Relaxed surfaces of GaFe2Co (F-43m)

Miller indices refer to the conventional cell with roughly a = 5.7 Å. A slab's termination, or an adsorbate's site, needn't be the most stable one. Unless it was free, the lattice is the bulk crystal's, which may come from another functional.

A (110) slab (6 Co, 12 Fe and 6 Ga atoms, net moment 40.4 μB), relaxed in r2SCAN:
24
Lattice="4.0504 0 0 0 5.7281 0 0 0 24.266" pbc="T T F"
Ga 0 5.682 6.902
Fe 2.025 1.391 6.968
Fe 0 2.918 7.178
Co 2.025 4.289 7.162
Fe 2.025 0.035 9.088
Co 0 1.424 9.052
Ga 2.025 2.844 9.126
Fe 0 4.32 9.068
Ga 0 0.01 11.104
Fe 2.025 1.428 11.137
Fe 0 2.861 11.114
Co 2.025 4.303 11.121
Co 0 1.439 13.145
Fe 0 4.292 13.129
Ga 2.025 2.874 13.162
Fe 2.025 5.726 13.152
Ga 0 5.708 15.14
Fe 2.025 1.456 15.198
Fe 0 2.899 15.178
Co 2.025 4.288 15.214
Fe 2.025 0.054 17.088
Co 0 1.425 17.104
Fe 0 4.255 17.298
Ga 2.025 2.818 17.364

A (111) slab (8 Co, 16 Fe and 8 Ga atoms, net moment 53.3 μB), relaxed in r2SCAN with the first 10 atoms held:
32
Lattice="4.0504 0 0 0 7.0155 0 0 0 27.3686" pbc="T T F"
Co 2.025 1.169 12.031
Co 0 4.677 12.031
Fe 0 0 12.858
Fe 2.025 3.508 12.858
Fe 0 2.339 13.684
Fe 2.025 5.846 13.684
Ga 2.025 1.169 14.511
Ga 0 4.677 14.511
Co 0 0 15.338
Co 2.025 3.508 15.338
Fe 0 4.631 7.373
Ga 2.025 3.223 7.785
Ga 0 0.083 7.929
Co 2.025 5.699 8.644
Co 0 2.392 8.755
Fe 2.025 1.113 9.444
Fe 0 4.707 9.681
Fe 2.025 3.474 10.339
Fe 0 0.024 10.382
Ga 0 2.334 11.212
Ga 2.025 5.854 11.171
Fe 2.025 5.853 16.118
Fe 0 2.322 16.174
Fe 2.025 1.113 17.022
Fe 0 4.726 17
Ga 2.025 3.465 17.722
Ga 0 0.05 18.009
Co 2.025 5.784 18.563
Co 0 2.429 18.797
Fe 2.025 1.085 19.354
Fe 0 4.783 19.356
Fe 2.025 3.545 20.184

A (331) slab (8 Co, 16 Fe and 8 Ga atoms, net moment 54.4 μB), relaxed in r2SCAN with the first 12 atoms held:
32
Lattice="4.0504 0 0 2.0252 8.8277 0 0 0 24.3245" pbc="T T F"
Co 2.025 5.111 10.355
Fe 4.05 3.717 10.684
Fe 2.025 2.323 11.012
Ga 4.05 0.929 11.341
Co 4.05 8.363 11.669
Fe 2.025 6.969 11.998
Fe 4.05 5.575 12.327
Ga 2.025 4.182 12.655
Co 4.05 2.788 12.984
Fe 2.025 1.394 13.312
Fe 0 0 13.641
Ga 4.05 7.434 13.969
Fe 1.995 1.225 7.245
Ga 1.999 8.626 7.212
Co 4.03 7.475 7.848
Fe 2.013 6.106 8.147
Fe 4.047 4.625 8.271
Ga 2.025 3.278 8.689
Co 4.052 1.817 8.894
Fe 2.028 0.47 9.474
Fe 2.027 7.907 9.682
Ga 4.05 6.475 10.057
Co 2.025 6.038 14.316
Fe 4.05 4.706 14.57
Fe 2.024 3.262 14.989
Ga 4.049 1.761 15.416
Co 2.024 0.421 15.61
Fe 2.024 7.896 15.834
Fe 4.049 6.528 16.396
Co 4.049 3.79 16.72
Ga 2.024 5.169 16.763
Fe 2.024 2.41 17.103

A (210) slab (18 Co, 36 Fe and 18 Ga atoms, net moment 123.1 μB), relaxed in r2SCAN:
72
Lattice="5.7281 0 0 0 12.8085 0 0 0 25.6677" pbc="T T F"
Ga 5.714 12.774 7.117
Fe 2.853 12.734 7.218
Fe 4.317 10.827 7.651
Fe 1.648 4.828 7.792
Co 1.43 10.898 7.805
Co 4.218 4.583 8.003
Ga 0.027 8.846 8.135
Ga 2.804 2.543 8.174
Fe 0.051 2.566 8.351
Fe 2.807 8.965 8.351
Fe 4.277 6.91 8.762
Fe 1.432 0.651 8.969
Co 4.284 0.684 8.963
Co 1.432 7.002 8.952
Fe 5.691 11.549 9.656
Ga 2.884 11.557 9.672
Ga 0.048 5.175 9.772
Fe 2.824 5.196 9.828
Fe 4.291 3.225 10.145
Co 4.296 9.595 10.136
Co 1.437 3.199 10.236
Fe 1.412 9.599 10.153
Fe 2.866 1.303 10.902
Ga 5.725 1.294 10.906
Ga 2.883 7.698 10.859
Fe 5.699 7.696 10.863
Co 1.431 12.184 11.564
Fe 4.292 12.193 11.577
Fe 1.422 5.844 11.685
Co 4.3 5.818 11.662
Fe 2.868 10.228 12.1
Ga 5.712 10.218 12.075
Ga 2.872 3.833 12.159
Fe 5.725 3.839 12.181
Fe 1.432 1.921 12.834
Co 4.299 1.921 12.834
Co 1.426 8.326 12.834
Fe 4.287 8.326 12.834
Ga 2.872 0.009 13.509
Fe 5.725 0.004 13.487
Fe 2.868 6.423 13.567
Ga 5.712 6.433 13.592
Fe 1.422 10.807 13.983
Co 4.3 10.834 14.006
Co 1.431 4.467 14.103
Fe 4.292 4.458 14.091
Fe 2.866 2.54 14.765
Ga 5.725 2.549 14.761
Ga 2.883 8.953 14.809
Fe 5.699 8.955 14.805
Co 1.437 0.644 15.432
Fe 4.291 0.617 15.523
Fe 1.412 7.052 15.514
Co 4.296 7.056 15.531
Fe 2.824 11.455 15.84
Ga 0.048 11.476 15.896
Ga 2.884 5.095 15.996
Fe 5.691 5.102 16.012
Fe 1.432 3.192 16.699
Co 4.284 3.158 16.705
Co 1.432 9.649 16.716
Fe 4.277 9.741 16.906
Fe 0.051 1.276 17.317
Fe 2.807 7.686 17.316
Ga 2.804 1.3 17.494
Ga 0.027 7.805 17.533
Co 4.218 12.068 17.664
Co 1.43 5.753 17.863
Fe 1.648 11.823 17.876
Fe 4.317 5.824 18.017
Fe 2.853 3.917 18.45
Ga 5.714 3.877 18.551
